Relaxed point defects in AlGa3N4 (Pmn21)

Each is one defect in a periodic cell, named by the atoms that it adds and removes. Nearby atoms may have rearranged, and its site needn't be the most stable one. Unless it was free, the lattice is the bulk crystal's, which may come from another functional.

One interstitial N atom (Al8Ga24N33, charge -3), loosely relaxed in r2SCAN:
65
Lattice="6.3244 5.4767 -5.1396 6.3244 -5.4767 -5.1396 -6.3244 5.4767 -5.1396" pbc="T T T"
N 6.255 4.505 -13.586
Ga 4.723 3.587 -12.877
Ga 7.887 3.765 -12.87
Al 3.164 6.357 -12.834
N 3.164 0.851 -11.054
N 1.487 3.681 -10.973
N 4.84 3.681 -10.973
N 3.164 6.364 -10.95
N 6.317 0.876 -10.902
N 9.488 1.002 -10.901
N 7.871 3.709 -10.901
N 1.537 9.133 -10.901
Ga 7.873 1.848 -10.264
Al 0.018 4.55 -10.27
Al 6.309 4.55 -10.27
Ga 1.668 1.857 -10.152
Ga 4.659 1.857 -10.151
Ga 1.619 7.291 -10.237
Ga 3.163 4.441 -10.139
N 3.164 2.707 -9.069
N 6.397 -0.972 -8.446
N 9.488 -0.886 -8.36
N 3.163 -0.789 -8.359
N 0.028 4.534 -8.394
N 6.298 4.534 -8.394
N -1.622 7.231 -8.381
N -1.68 1.803 -8.317
N 8.007 1.803 -8.317
N 1.602 7.392 -8.289
N 1.319 1.615 -8.176
N 5.009 1.614 -8.176
N 3.163 4.939 -8.206
Al 3.164 1.11 -7.867
Ga 1.705 3.58 -7.825
Ga 4.622 3.58 -7.825
Ga 7.929 -1.89 -7.738
Ga 4.764 -1.712 -7.73
Ga -1.561 3.639 -7.719
Ga 7.887 3.639 -7.719
Ga 0.018 6.377 -7.713
Ga -0.184 0.791 -7.633
Ga 6.512 0.791 -7.633
Al 3.164 6.597 -7.627
N 3.164 0.952 -5.898
N 6.334 -4.601 -5.762
N 4.78 -1.767 -5.761
N -1.534 3.656 -5.761
N 1.563 3.672 -5.806
N 4.765 3.671 -5.806
N -0.058 0.846 -5.68
N 6.386 0.846 -5.68
Ga 3.163 -0.857 -5.182
Ga 1.57 1.82 -5.218
Ga 4.758 1.82 -5.218
Ga -3.161 4.578 -5.173
Al 0.025 4.565 -5.186
Ga 3.164 4.596 -5.201
Al 6.302 4.565 -5.186
Ga 4.778 -3.628 -5.123
Ga -1.616 1.814 -5.097
N 3.163 -0.897 -3.223
N 1.625 1.754 -3.241
N -1.599 1.915 -3.149
Ga -0.015 0.9 -2.574
Al 3.164 0.876 -2.617

One interstitial N atom (Al8Ga24N33, charge +2, atomic moments summing to 0.7 μB), loosely relaxed in r2SCAN:
65
Lattice="6.3244 5.4767 -5.1396 6.3244 -5.4767 -5.1396 -6.3244 5.4767 -5.1396" pbc="T T T"
N 6.326 4.569 -13.528
Ga 4.748 3.691 -12.835
Ga 7.903 3.691 -12.835
N 3.162 0.931 -10.955
N 9.489 0.931 -10.955
N 1.609 3.647 -10.989
N 3.153 6.399 -10.954
N 4.78 3.683 -10.885
N 7.872 3.683 -10.885
N 1.541 9.158 -10.888
N 6.325 0.89 -10.808
Ga 1.577 1.836 -10.284
Ga 4.713 1.852 -10.256
Ga 7.938 1.852 -10.257
Ga 3.158 4.577 -10.287
Al 6.325 4.56 -10.277
Ga 1.574 7.308 -10.284
Al 0.001 10.048 -10.272
N 0.001 4.261 -9.106
N 6.325 4.568 -8.391
N 3.141 -0.851 -8.334
N 6.325 -0.922 -8.281
N 9.51 -0.851 -8.334
N -1.625 1.802 -8.309
N 1.627 1.801 -8.309
N 4.683 1.834 -8.32
N 7.968 1.834 -8.32
N 3.144 4.609 -8.312
N -1.611 7.297 -8.314
N 1.613 7.297 -8.314
N 0 4.628 -7.974
Ga 4.661 -1.878 -7.798
Ga 7.99 -1.878 -7.798
Ga 6.326 1.006 -7.781
Ga 0.001 0.902 -7.69
Al 3.178 0.899 -7.699
Al 9.473 0.899 -7.699
Ga 4.771 3.675 -7.699
Ga 7.879 3.675 -7.699
Al -3.146 6.388 -7.691
Al 3.148 6.388 -7.692
Ga 0.001 6.644 -7.558
Ga -1.838 3.496 -7.522
Ga 1.84 3.496 -7.522
N 4.718 -1.83 -5.849
Al 6.326 -0.914 -5.81
N 3.173 0.923 -5.814
N 6.326 0.922 -5.829
N 6.326 -4.599 -5.733
N 0.001 0.861 -5.747
N -1.556 3.665 -5.663
N 1.557 3.665 -5.662
N 4.786 3.681 -5.749
Ga 4.749 -3.641 -5.145
Ga 3.169 -0.9 -5.147
Ga -1.579 1.773 -5.11
Ga 1.581 1.772 -5.11
Ga 4.752 1.831 -5.144
Ga -3.204 4.607 -5.122
Al 0 4.573 -5.078
Ga 3.206 4.607 -5.122
N 3.182 -0.868 -3.172
N -1.628 1.763 -3.183
N 1.63 1.763 -3.184
Ga 0.001 0.901 -2.547

One interstitial N atom (Al8Ga24N33, charge -2, atomic moments summing to 0.8 μB), loosely relaxed in r2SCAN:
65
Lattice="6.3244 5.4767 -5.1396 6.3244 -5.4767 -5.1396 -6.3244 5.4767 -5.1396" pbc="T T T"
N 6.271 4.527 -13.566
Ga 4.726 3.604 -12.863
Ga 7.894 3.746 -12.868
Al 3.164 6.366 -12.83
N 3.164 0.845 -11.061
N 6.329 0.867 -10.907
N 9.488 0.982 -10.919
N 1.506 3.66 -10.936
N 4.823 3.661 -10.938
N 7.87 3.701 -10.904
N 3.164 6.355 -10.946
N 1.537 9.133 -10.903
Ga 7.887 1.845 -10.268
Al 0.014 4.549 -10.272
Al 6.314 4.549 -10.273
Ga 1.612 7.289 -10.251
Ga 1.634 1.812 -10.211
Ga 4.694 1.812 -10.212
Ga 3.165 4.443 -10.156
N 3.167 2.585 -9.025
N 6.381 -0.95 -8.426
N 3.163 -0.788 -8.358
N 0.017 4.552 -8.395
N 6.308 4.552 -8.395
N -1.621 7.25 -8.372
N 9.488 -0.879 -8.34
N -1.682 1.812 -8.321
N 8.01 1.811 -8.321
N 1.607 7.372 -8.301
N 1.323 1.696 -8.219
N 5.004 1.694 -8.218
N 3.162 4.868 -8.222
Al 3.163 1.086 -7.847
Ga 1.656 3.62 -7.766
Ga 4.669 3.619 -7.767
Ga 7.926 -1.873 -7.722
Ga 4.757 -1.732 -7.729
Ga -0.174 0.826 -7.652
Ga 6.502 0.825 -7.652
Ga -1.571 3.651 -7.723
Ga 7.897 3.65 -7.723
Ga 0.013 6.387 -7.719
Al 3.163 6.557 -7.648
N 3.163 0.956 -5.899
N 6.323 -4.61 -5.768
N 4.782 -1.776 -5.765
N -1.534 3.656 -5.763
N 1.56 3.675 -5.78
N 4.767 3.675 -5.781
N -0.045 0.845 -5.706
N 6.372 0.845 -5.705
Ga 3.164 -0.863 -5.188
Ga 1.57 1.82 -5.202
Ga 4.757 1.82 -5.202
Ga -3.161 4.568 -5.174
Al 0.018 4.562 -5.171
Ga 3.164 4.596 -5.172
Al 6.31 4.563 -5.172
Ga 4.765 -3.631 -5.129
Ga -1.609 1.813 -5.111
N 3.163 -0.885 -3.232
N 1.623 1.773 -3.232
N -1.605 1.894 -3.161
Ga -0.01 0.91 -2.58
Al 3.163 0.883 -2.625

One interstitial Ga atom (Al8Ga25N32, charge +3), loosely relaxed in r2SCAN:
65
Lattice="6.3244 5.4767 -5.1396 6.3244 -5.4767 -5.1396 -6.3244 5.4767 -5.1396" pbc="T T T"
N 6.366 4.587 -13.58
Ga 4.702 3.655 -12.841
Ga 7.889 3.523 -12.726
N 9.479 0.923 -10.958
N 1.534 3.825 -10.96
N 3.157 6.456 -10.957
N 3.111 0.912 -10.923
N 6.308 0.863 -10.89
N 4.77 3.684 -10.897
N 7.857 3.655 -10.835
N 1.529 9.226 -10.83
Ga 1.566 2.069 -10.462
Ga 4.748 1.831 -10.27
Ga 3.174 4.642 -10.292
Ga 1.567 7.308 -10.25
Ga 7.893 1.801 -10.243
Al 6.314 4.547 -10.244
Ga 1.578 0.008 -9.321
N 6.288 -0.893 -8.412
N 3.092 -0.828 -8.358
N 1.607 1.738 -8.357
N 0 4.55 -8.421
N 6.304 4.564 -8.355
N 9.492 -0.835 -8.339
N -1.648 1.815 -8.332
N 4.711 1.815 -8.329
N 7.926 1.823 -8.293
N 3.139 4.61 -8.349
N -1.625 7.294 -8.293
N 1.604 7.252 -8.308
Ga 7.891 -1.762 -7.775
Ga -1.564 3.651 -7.766
Ga 4.7 3.651 -7.755
Ga 4.751 -1.822 -7.704
Ga 6.319 0.924 -7.698
Al 9.462 0.939 -7.702
Ga 1.569 3.679 -7.719
Ga 7.891 3.667 -7.714
Ga -0.017 6.361 -7.697
Al 3.151 6.377 -7.698
Ga -0.128 0.961 -7.59
Al 3.246 0.97 -7.607
N 4.768 -1.795 -5.757
N 3.145 0.903 -5.772
N -1.44 3.606 -5.808
N 4.651 3.609 -5.804
N 1.535 3.653 -5.772
N 6.36 -4.634 -5.701
N -0.005 0.847 -5.701
N 6.305 0.92 -5.745
Ga -2.97 4.468 -5.322
Al 6.121 4.461 -5.284
Al 6.293 -0.851 -5.157
Al 0.025 4.569 -5.151
Ga 4.719 -3.648 -5.134
Ga 3.15 -0.916 -5.105
Ga -1.577 1.798 -5.098
Ga 1.572 1.827 -5.114
Ga 4.715 1.804 -5.102
Ga 3.116 4.585 -5.148
N -1.634 1.815 -3.152
N 1.604 1.834 -3.15
N 3.158 -0.858 -3.143
Ga -0.005 0.913 -2.579
Al 3.145 0.929 -2.576

One interstitial Ga atom (Al8Ga25N32, charge +1), loosely relaxed in r2SCAN:
65
Lattice="6.3244 5.4767 -5.1396 6.3244 -5.4767 -5.1396 -6.3244 5.4767 -5.1396" pbc="T T T"
N 6.355 4.649 -13.553
Ga 7.895 3.591 -12.817
Ga 4.729 3.664 -12.842
N 9.461 0.932 -10.965
N 1.535 3.672 -10.969
N 3.134 6.386 -10.985
N 6.316 0.869 -10.886
Ga 1.568 1.768 -10.885
N 4.762 3.662 -10.898
N 7.853 3.667 -10.896
N 1.537 9.138 -10.893
Ga 4.72 1.809 -10.304
Ga 7.887 1.808 -10.278
Ga 3.139 4.558 -10.297
Ga 1.573 7.288 -10.287
Al 6.299 4.502 -10.25
Ga 1.566 0.537 -8.992
N 6.277 -0.902 -8.401
N 0.005 4.543 -8.407
N 6.31 4.496 -8.399
N 3.109 -0.768 -8.314
N 9.506 -0.846 -8.331
N -1.648 1.812 -8.339
N 4.689 1.808 -8.321
N 7.924 1.805 -8.334
N 3.136 4.606 -8.336
N -1.545 7.333 -8.34
N 1.601 7.272 -8.332
Ga 7.893 -1.782 -7.809
Ga 4.729 -1.811 -7.704
Ga 6.327 0.913 -7.719
Al 9.449 0.924 -7.725
Ga 7.894 3.643 -7.709
Ga -1.582 3.66 -7.73
Ga 4.716 3.657 -7.72
Ga -0.002 6.368 -7.69
Al 3.132 6.385 -7.703
Ga 1.568 3.686 -7.641
N 1.597 1.765 -7.548
Ga -0.229 0.943 -7.426
Al 3.324 0.955 -7.412
N -3.023 6.363 -6.059
N 4.778 -1.816 -5.761
N 6.344 0.847 -5.77
N -1.532 3.657 -5.775
N 4.754 3.658 -5.769
N 1.54 3.745 -5.676
N -0.104 0.828 -5.55
N 3.265 0.876 -5.594
Ga 1.577 1.837 -5.254
Ga -3.131 4.59 -5.268
Al 6.282 4.577 -5.258
Ga 4.739 -3.668 -5.184
Al 6.329 -0.935 -5.158
Ga 3.165 -0.975 -5.108
Ga -1.681 1.849 -5.107
Ga 4.839 1.847 -5.102
Al -0.019 4.581 -5.134
Ga 3.168 4.598 -5.135
N 3.151 -0.915 -3.193
N 1.6 1.812 -3.203
N -1.718 1.857 -3.203
Ga -0.086 0.89 -2.772
Al 3.215 0.908 -2.768
N -0.154 0.83 -0.859

One interstitial Ga atom (Al8Ga25N32, charge +2, atomic moments summing to 0.8 μB), loosely relaxed in r2SCAN:
65
Lattice="6.3244 5.4767 -5.1396 6.3244 -5.4767 -5.1396 -6.3244 5.4767 -5.1396" pbc="T T T"
N 6.362 4.633 -13.554
Ga 7.896 3.582 -12.796
Ga 4.727 3.667 -12.84
N 3.255 0.9 -11.082
N 9.47 0.925 -10.963
Ga 1.571 1.873 -11.041
N 1.535 3.735 -10.965
N 3.148 6.394 -10.972
N 6.316 0.864 -10.888
N 4.77 3.672 -10.895
N 7.856 3.661 -10.878
N 1.532 9.117 -10.904
Ga 4.748 1.824 -10.273
Ga 7.891 1.803 -10.271
Ga 3.155 4.576 -10.283
Ga 1.568 7.272 -10.281
Al 6.31 4.52 -10.25
Ga 1.558 0.405 -9.159
N 6.272 -0.893 -8.412
N 6.306 4.514 -8.385
N 0.001 4.55 -8.399
N 3.103 -0.786 -8.319
N 9.513 -0.835 -8.345
N -1.639 1.813 -8.322
N 4.692 1.809 -8.311
N 7.926 1.798 -8.327
N 3.14 4.61 -8.331
N -1.567 7.321 -8.322
N 1.602 7.272 -8.327
N 1.602 1.769 -7.888
Ga 7.893 -1.703 -7.808
Ga 4.731 -1.808 -7.7
Ga 6.319 0.92 -7.707
Al 9.463 0.932 -7.714
Ga 4.707 3.649 -7.724
Ga 7.896 3.633 -7.72
Ga -1.576 3.656 -7.733
Ga 1.569 3.677 -7.68
Ga 0.003 6.369 -7.691
Al 3.131 6.385 -7.701
Ga -0.165 0.965 -7.469
Al 3.272 0.967 -7.474
N 6.231 -4.637 -5.865
N 4.772 -1.809 -5.755
N 6.319 0.856 -5.759
N -1.522 3.645 -5.776
N 4.731 3.643 -5.774
N 1.535 3.687 -5.702
N -0.047 0.852 -5.583
N 3.193 0.904 -5.643
Ga -3.112 4.521 -5.263
Al 6.255 4.506 -5.253
Ga 3.155 4.59 -5.151
Ga 4.719 -3.654 -5.146
Ga 3.155 -0.952 -5.111
Al 6.313 -0.915 -5.144
Ga -1.65 1.833 -5.105
Ga 1.574 1.84 -5.121
Ga 4.793 1.83 -5.102
Al -0.014 4.573 -5.147
N 3.154 -0.898 -3.179
N -1.691 1.843 -3.182
N 1.602 1.824 -3.07
Ga -0.104 0.869 -2.701
Al 3.233 0.893 -2.692

One interstitial Al atom (Al9Ga24N32, charge +3), loosely relaxed in r2SCAN:
65
Lattice="6.3244 5.4767 -5.1396 6.3244 -5.4767 -5.1396 -6.3244 5.4767 -5.1396" pbc="T T T"
N 6.395 4.606 -13.604
Ga 4.722 3.666 -12.852
Ga 7.889 3.526 -12.731
N 9.482 0.923 -10.957
N 1.534 3.82 -10.959
N 3.157 6.461 -10.956
N 3.099 0.905 -10.909
N 6.31 0.863 -10.891
N 4.773 3.686 -10.903
N 7.857 3.658 -10.839
N 1.53 9.253 -10.803
Ga 1.573 2.064 -10.455
Ga 4.745 1.831 -10.277
Ga 3.174 4.643 -10.297
Ga 1.566 7.32 -10.25
Ga 7.895 1.804 -10.242
Al 6.314 4.548 -10.241
Al 1.563 0 -9.294
N 6.283 -0.892 -8.412
N 3.058 -0.808 -8.39
N 1.607 1.696 -8.391
N 0.001 4.542 -8.423
N 3.135 4.602 -8.351
N 9.494 -0.834 -8.34
N -1.648 1.816 -8.332
N 4.712 1.814 -8.334
N 7.926 1.831 -8.289
N 6.304 4.567 -8.348
N -1.622 7.296 -8.291
N 1.605 7.254 -8.308
Ga 7.89 -1.762 -7.773
Ga 4.699 3.648 -7.757
Ga -1.566 3.652 -7.762
Ga 4.733 -1.813 -7.71
Ga 6.32 0.926 -7.698
Al 9.462 0.942 -7.702
Ga 1.569 3.655 -7.729
Ga 7.893 3.673 -7.698
Ga -0.013 6.356 -7.699
Al 3.148 6.372 -7.698
Ga -0.127 0.961 -7.595
Al 3.245 0.968 -7.618
N 4.766 -1.796 -5.761
N 3.143 0.899 -5.78
N -1.446 3.609 -5.803
N 1.534 3.646 -5.778
N 4.646 3.605 -5.805
N 6.386 -4.647 -5.672
N -0.004 0.848 -5.705
N 6.306 0.921 -5.744
Ga -2.974 4.478 -5.313
Al 6.117 4.459 -5.296
Al 6.293 -0.853 -5.16
Al 0.026 4.567 -5.154
Ga 3.112 4.583 -5.15
Ga 4.729 -3.653 -5.135
Ga 3.15 -0.917 -5.101
Ga -1.576 1.8 -5.095
Ga 1.574 1.823 -5.111
Ga 4.712 1.799 -5.102
N 3.158 -0.854 -3.139
N -1.634 1.814 -3.147
N 1.605 1.834 -3.147
Ga -0.002 0.915 -2.562
Al 3.147 0.932 -2.564

One interstitial Al atom (Al9Ga24N32, charge +2, atomic moments summing to 0.7 μB), loosely relaxed in r2SCAN:
65
Lattice="6.3244 5.4767 -5.1396 6.3244 -5.4767 -5.1396 -6.3244 5.4767 -5.1396" pbc="T T T"
N 6.393 4.603 -13.607
Ga 4.724 3.668 -12.852
Ga 7.889 3.53 -12.73
N 9.483 0.925 -10.959
N 1.532 3.832 -10.966
N 3.156 6.462 -10.957
N 3.105 0.91 -10.914
N 6.312 0.862 -10.891
N 4.776 3.687 -10.902
N 7.854 3.655 -10.836
N 1.526 9.251 -10.803
Ga 1.575 2.071 -10.45
Ga 4.742 1.829 -10.278
Ga 3.174 4.643 -10.298
Ga 1.565 7.322 -10.25
Ga 7.896 1.801 -10.24
Al 6.315 4.547 -10.239
Al 1.564 0.002 -9.296
N 6.282 -0.893 -8.417
N 3.054 -0.803 -8.382
N 1.608 1.694 -8.38
N 0.003 4.546 -8.427
N 3.135 4.609 -8.352
N 6.307 4.564 -8.352
N 9.496 -0.832 -8.341
N -1.651 1.813 -8.333
N 4.71 1.813 -8.332
N 7.927 1.828 -8.288
N -1.623 7.296 -8.293
N 1.606 7.253 -8.306
Ga 7.89 -1.761 -7.776
Ga -1.565 3.652 -7.765
Ga 4.699 3.651 -7.759
Ga 4.728 -1.811 -7.711
Ga 6.319 0.923 -7.698
Al 9.461 0.94 -7.7
Ga 1.569 3.652 -7.731
Ga 7.894 3.672 -7.692
Ga -0.015 6.357 -7.698
Al 3.151 6.374 -7.696
Ga -0.126 0.958 -7.592
Al 3.243 0.967 -7.613
N 4.768 -1.796 -5.76
N 3.144 0.902 -5.777
N -1.434 3.603 -5.812
N 1.533 3.649 -5.778
N 4.64 3.603 -5.81
N 6.385 -4.655 -5.672
N -0.005 0.844 -5.701
N 6.305 0.92 -5.746
Ga -2.966 4.477 -5.311
Al 6.112 4.453 -5.293
Al 6.292 -0.852 -5.161
Al 0.026 4.568 -5.154
Ga 3.11 4.587 -5.15
Ga 4.734 -3.656 -5.137
Ga 3.15 -0.917 -5.102
Ga -1.576 1.8 -5.094
Ga 1.571 1.825 -5.111
Ga 4.713 1.8 -5.101
N 3.157 -0.852 -3.142
N -1.634 1.814 -3.148
N 1.606 1.832 -3.148
Ga -0.003 0.912 -2.557
Al 3.149 0.933 -2.562

N in place of one Ga atom (Al8Ga23N33, charge +2), loosely relaxed in r2SCAN:
64
Lattice="6.3244 5.4767 -5.1396 6.3244 -5.4767 -5.1396 -6.3244 5.4767 -5.1396" pbc="T T T"
N 6.331 4.548 -13.532
Ga 4.743 3.652 -12.861
Ga 7.903 3.64 -12.823
N 9.537 0.915 -10.951
N 3.135 6.328 -10.951
N 6.263 0.863 -10.887
N 4.795 3.68 -10.902
N 7.866 3.676 -10.873
N 1.543 9.113 -10.905
N 2.836 1.112 -10.849
N 1.534 3.286 -10.778
N 1.573 1.822 -10.299
Ga 7.9 1.82 -10.279
Al 6.333 4.591 -10.287
Ga 1.574 7.265 -10.26
Al 0.077 10.042 -10.251
Ga 4.723 1.88 -10.248
Ga 3.195 4.509 -10.249
N 1.614 1.803 -8.712
N 6.342 -0.949 -8.376
N -0.025 4.544 -8.392
N 6.327 4.595 -8.375
N 3.15 -0.872 -8.327
N 9.461 -0.892 -8.303
N -1.642 1.812 -8.314
N 4.726 1.818 -8.317
N 7.937 1.799 -8.325
N 3.17 4.602 -8.321
N -1.649 7.272 -8.306
N 1.613 7.27 -8.299
Ga -0.03 0.897 -7.791
Al 3.184 0.91 -7.807
Ga 1.574 3.679 -7.789
Ga 7.904 -1.889 -7.725
Ga 4.733 -1.825 -7.72
Ga 6.337 0.884 -7.707
Al 9.464 0.895 -7.707
Ga 7.902 3.645 -7.725
Ga -1.614 3.668 -7.695
Ga 4.761 3.668 -7.691
Ga -0.02 6.375 -7.709
Al 3.171 6.388 -7.705
N 3.145 0.961 -5.91
N 4.747 -1.796 -5.764
N 0.006 0.893 -5.83
N 1.535 3.67 -5.826
N 6.344 0.788 -5.745
N -1.602 3.707 -5.737
N 4.829 3.718 -5.735
N 6.644 -4.418 -5.637
Ga -1.597 1.812 -5.151
Ga 1.574 1.839 -5.195
Ga 4.752 1.815 -5.154
Ga 4.753 -3.596 -5.107
Al 6.285 -0.992 -5.112
Ga 3.142 -0.861 -5.147
Ga -3.238 4.572 -5.112
Al -0.014 4.553 -5.146
Ga 3.159 4.561 -5.142
N 1.61 1.808 -3.261
N 3.147 -0.824 -3.159
N -1.599 1.794 -3.168
Ga 0.05 0.944 -2.586
Al 3.096 0.957 -2.582

N in place of one Ga atom (Al8Ga23N33, charge -2), loosely relaxed in r2SCAN:
64
Lattice="6.3244 5.4767 -5.1396 6.3244 -5.4767 -5.1396 -6.3244 5.4767 -5.1396" pbc="T T T"
N 6.115 4.783 -13.59
Ga 4.678 3.682 -12.861
Ga 7.806 3.842 -12.873
Al 3.309 6.289 -12.853
N 5.444 5.988 -12.822
N 3.197 0.906 -10.981
N 9.473 0.929 -10.988
N 3.156 6.422 -10.966
N 6.34 0.866 -10.882
N 1.54 3.697 -10.908
N 4.774 3.667 -10.898
N 7.848 3.699 -10.909
N 1.529 9.172 -10.853
Ga 1.582 1.818 -10.276
Ga 4.745 1.822 -10.268
Ga 7.926 1.84 -10.269
Ga 3.159 4.589 -10.279
Ga 1.582 7.32 -10.272
Al 6.31 4.553 -10.23
N -1.534 1.689 -8.469
N 6.305 -0.932 -8.413
N 9.413 -0.916 -8.372
N 1.775 1.893 -8.412
N 0.028 4.586 -8.405
N 3.146 -0.825 -8.338
N 4.762 1.788 -8.318
N 8.033 1.761 -8.31
N 6.345 4.416 -8.339
N 3.175 4.681 -8.33
N -1.593 7.282 -8.33
N 1.566 7.397 -8.313
Ga -1.49 3.557 -7.754
Ga 1.6 3.617 -7.757
Ga 7.881 -1.851 -7.71
Ga 4.708 -1.791 -7.707
Ga 6.379 0.898 -7.724
Al 3.158 0.96 -7.741
Ga 4.724 3.642 -7.709
Ga 7.941 3.604 -7.68
Al -3.118 6.368 -7.71
Ga 0.009 6.398 -7.7
Al 3.123 6.46 -7.72
N 6.359 -4.585 -5.919
N 3.184 0.928 -5.84
N 6.339 0.874 -5.761
N -1.536 3.654 -5.792
N 1.538 3.676 -5.791
N 4.759 3.68 -5.759
N 4.777 -1.782 -5.748
Ga 4.8 -3.678 -5.265
Ga 1.603 1.836 -5.153
Al 0.003 4.548 -5.162
Ga -3.148 4.579 -5.153
Ga 3.133 4.58 -5.168
Al 6.288 4.653 -5.214
Ga 3.152 -0.889 -5.144
Al 6.333 -0.904 -5.146
N 0.022 0.874 -5.099
Ga -1.571 1.816 -5.131
Ga 4.755 1.832 -5.147
N 3.209 -0.919 -3.181
N 1.729 1.823 -3.163
N -1.689 1.873 -3.148
Ga 0.024 0.893 -2.849

N in place of one Ga atom (Al8Ga23N33, charge -4), loosely relaxed in r2SCAN:
64
Lattice="6.3244 5.4767 -5.1396 6.3244 -5.4767 -5.1396 -6.3244 5.4767 -5.1396" pbc="T T T"
N 6.388 4.215 -13.651
N 4.989 6.473 -13.577
Ga 4.789 3.758 -12.869
Al 3.248 6.357 -12.899
Ga 7.918 3.651 -12.839
N 9.493 0.895 -10.987
N 3.185 6.39 -10.986
N 3.188 0.93 -10.949
N 6.35 0.87 -10.888
N 7.917 3.649 -10.869
N 1.55 3.682 -10.872
N 4.805 3.67 -10.889
N 1.599 9.13 -10.921
Ga 4.76 1.827 -10.268
Al 0.014 4.556 -10.261
Ga 3.187 4.576 -10.283
Al 6.36 4.565 -10.283
Ga 1.621 7.304 -10.273
Al 0.026 10.04 -10.266
Ga 1.566 1.805 -10.205
Ga 7.96 1.808 -10.24
N -2.229 2.365 -8.459
N 6.311 -0.937 -8.388
N 1.785 1.897 -8.358
N 6.354 4.462 -8.384
N 0.038 4.61 -8.381
N 3.186 -0.869 -8.306
N 9.412 -0.95 -8.305
N 7.881 1.715 -8.303
N 4.73 1.771 -8.313
N 3.208 4.623 -8.332
N 1.688 7.241 -8.321
N -1.622 7.278 -8.291
Ga 4.749 -1.852 -7.701
Ga 7.873 -1.847 -7.681
Al 3.146 0.925 -7.71
Ga 6.308 0.872 -7.68
Ga 1.602 3.623 -7.719
Ga 4.755 3.622 -7.715
Ga 7.978 3.585 -7.73
Ga -1.585 3.846 -7.656
Ga 0.033 6.438 -7.71
Al 3.206 6.375 -7.709
Al -3.184 6.469 -7.683
N 6.404 -4.647 -5.859
N 4.834 -1.824 -5.765
N 3.207 0.912 -5.82
N 1.563 3.683 -5.755
N 4.783 3.667 -5.77
N 6.339 0.866 -5.719
N -1.514 3.709 -5.713
N 0.04 0.843 -5.504
Ga -1.518 1.798 -5.209
Ga 1.583 1.805 -5.18
Ga 4.804 -3.763 -5.072
Ga 3.217 -0.93 -5.101
Ga 4.759 1.839 -5.096
Ga -3.154 4.585 -5.121
Al 0.036 4.567 -5.126
Ga 3.188 4.577 -5.106
N 3.105 -0.724 -3.171
N -1.613 1.803 -3.191
N 1.63 1.838 -3.185
Ga 0.036 0.86 -2.67

N in place of one Ga atom (Al8Ga23N33, charge -6), loosely relaxed in r2SCAN:
64
Lattice="6.3244 5.4767 -5.1396 6.3244 -5.4767 -5.1396 -6.3244 5.4767 -5.1396" pbc="T T T"
N 6.347 4.332 -13.823
Ga 7.888 3.724 -12.932
Ga 4.755 3.762 -12.853
Al 3.275 6.358 -12.884
N 9.475 0.958 -11.011
N 1.555 3.921 -11.002
N 3.154 6.469 -10.995
N 1.598 9.126 -10.971
N 6.354 0.887 -10.901
N 4.762 3.586 -10.868
N 7.862 3.693 -10.95
Ga 3.162 4.59 -10.355
Ga 4.666 1.762 -10.27
Ga 7.93 1.834 -10.303
Al 6.28 4.512 -10.262
Ga 1.584 7.32 -10.289
N 6.328 -0.91 -8.462
N -1.691 1.923 -8.535
N 9.453 -0.866 -8.427
N 3.159 -0.833 -8.379
N 8.001 1.743 -8.353
N 1.832 2.045 -8.43
N 6.355 4.328 -8.393
N -0.004 4.644 -8.445
N 3.248 4.719 -8.393
N 4.726 1.725 -8.32
N -1.606 7.328 -8.327
N 1.613 7.29 -8.333
Ga 4.719 3.588 -7.763
Ga 7.968 3.592 -7.753
Ga -1.551 3.665 -7.789
Ga 1.63 3.761 -7.822
Ga 7.921 -1.849 -7.707
Ga 4.737 -1.747 -7.749
Al 3.077 0.936 -7.71
Ga 6.359 0.897 -7.731
Ga -0.021 6.439 -7.707
Al 3.175 6.453 -7.729
Ga -0.488 0.558 -7.571
N 1.183 1.279 -7.291
N -3.003 6.287 -5.943
N 4.809 -1.743 -5.812
N 3.291 0.911 -5.806
N 6.328 0.928 -5.772
N 4.735 3.643 -5.832
N -1.502 3.657 -5.825
N 1.556 3.757 -5.844
Ga 1.553 1.804 -5.377
Al 6.333 4.585 -5.351
Ga 4.877 -3.654 -5.299
Ga 3.179 -0.882 -5.18
Al 6.364 -0.875 -5.198
Ga -3.161 4.621 -5.201
Al 0.021 4.572 -5.199
Ga 3.169 4.602 -5.207
Ga -1.608 1.847 -5.129
Ga 4.766 1.861 -5.118
N -0.054 0.837 -4.961
N 1.726 1.868 -3.268
N 3.165 -0.853 -3.242
N -1.726 1.945 -3.187
Ga 0.024 0.893 -2.858
Al 3.169 0.949 -2.585
N -0.156 0.746 -0.939
